Relaxed structures: In0.125Ga0.875P/Al0.875Ga0.125As0.625P0.375 on GaP(001)

Each layer is strained to the substrate's lattice, and an alloy is one quasirandom cell.

Bulk Al0.875Ga0.125As0.625P0.375, strained in its (001) plane (14 Al, 10 As, 2 Ga and 6 P atoms), relaxed in r2SCAN+rVV10:
32
Lattice="7.6863 0 0 0 7.6863 0 0 0 11.4556" pbc="T T T"
Al 0.002 7.685 0.647
Al 7.684 3.846 0.724
Al 3.84 7.639 0.691
Al 3.845 3.89 0.769
P 1.907 3.86 2.123
P 5.778 3.859 2.129
As 1.906 7.671 2.128
As 5.779 7.672 2.125
Al 1.92 1.966 3.517
Ga 5.767 1.964 3.523
Al 1.873 5.722 3.565
Ga 5.809 5.724 3.567
As 0.005 1.932 4.989
As 3.839 1.933 4.986
P 0 5.752 4.984
As 3.839 5.753 4.986
Al 7.683 3.891 6.413
Al 7.684 7.637 6.398
Al 3.848 7.685 6.445
Al 3.848 3.844 6.461
As 1.907 3.858 7.895
As 5.781 3.858 7.9
As 1.907 7.671 7.896
As 5.781 7.671 7.9
Al 1.875 1.928 9.344
Al 5.813 1.927 9.345
Al 1.92 5.757 9.389
Al 5.766 5.758 9.39
P 0 1.941 10.767
As 3.845 1.941 10.765
P 3.844 5.745 10.763
P 7.685 5.747 10.765

A superlattice of the two layers (20 Al, 15 As, 24 Ga, 4 In and 33 P atoms), relaxed in r2SCAN:
96
Lattice="7.6863 0 0 0 7.6863 0 0 0 33.819" pbc="T T T"
In 0.024 7.636 0.627
Ga 0.019 3.903 0.669
Ga 3.824 3.87 0.712
Ga 3.821 7.662 0.687
P 5.776 3.95 2.005
P 1.912 3.856 2.098
P 5.685 7.582 2.066
P 1.999 0 2.162
Ga 1.93 1.939 3.496
In 5.767 1.937 3.476
Ga 1.935 5.757 3.504
Ga 5.752 5.752 3.497
P 0.092 1.922 4.943
P 3.759 1.93 4.944
P 0 5.768 4.863
P 3.845 5.755 4.879
Ga 0.017 3.861 6.263
Ga 3.83 3.856 6.254
Ga 0.017 7.671 6.267
Ga 3.829 7.673 6.261
P 5.763 0.002 7.619
P 5.751 3.844 7.597
P 1.939 3.857 7.619
P 1.926 7.676 7.642
Ga 1.94 1.937 8.979
Ga 5.747 1.937 8.977
Ga 1.939 5.753 8.977
Ga 5.746 5.753 8.975
P 0.002 2.01 10.298
P 0.01 5.684 10.278
P 3.842 1.916 10.383
P 3.829 5.769 10.361
Ga 0.021 3.86 11.727
Ga 3.829 3.857 11.73
In 0.02 7.679 11.762
Ga 3.823 7.67 11.755
P 5.767 3.927 13.048
P 1.927 3.842 13.134
P 5.665 7.595 13.17
P 2.02 0.006 13.255
Ga 5.745 5.725 14.546
Ga 1.95 1.958 14.568
In 5.743 1.956 14.573
Ga 1.943 5.732 14.553
P -0.001 5.739 15.902
P 3.846 5.716 15.947
P 0.101 1.945 16.004
P 3.747 1.96 16.066
Al 0.025 7.663 17.267
Al 3.821 7.651 17.293
Al 0.019 3.865 17.358
Al 3.826 3.872 17.415
P 5.782 3.856 18.739
As 5.776 7.675 18.712
P 1.904 3.875 18.775
As 1.912 7.649 18.761
Al 1.917 1.958 20.13
Ga 5.772 1.959 20.126
Al 1.879 5.723 20.211
Ga 5.803 5.729 20.165
As 0.003 1.928 21.598
As 3.842 1.931 21.59
As 3.851 5.754 21.608
P 7.674 5.753 21.594
Al 7.679 3.889 23.016
Al 7.679 7.636 23.001
Al 3.85 0.003 23.054
Al 3.851 3.839 23.069
As 1.904 3.858 24.495
As 5.783 3.856 24.505
As 1.903 7.67 24.492
As 5.784 7.671 24.5
Al 1.869 1.924 25.937
Al 5.816 1.922 25.939
Al 1.914 5.76 25.984
Al 5.769 5.761 25.986
As 3.845 1.927 27.343
P 3.843 5.757 27.346
P 7.683 1.935 27.362
P 7.683 5.75 27.366
Al 7.682 0.002 28.706
Al 3.844 7.64 28.743
Al 7.677 3.841 28.767
Al 3.847 3.886 28.771
P 1.927 3.847 30.124
P 5.753 3.856 30.15
As 1.908 7.681 30.177
As 5.774 7.672 30.193
Al 1.944 1.986 31.554
Ga 5.736 1.984 31.571
Al 1.886 5.698 31.56
Ga 5.789 5.699 31.612
P 0.02 5.652 32.946
As 0.006 2.034 32.969
As 3.81 5.75 33.025
As 3.831 1.937 33.074
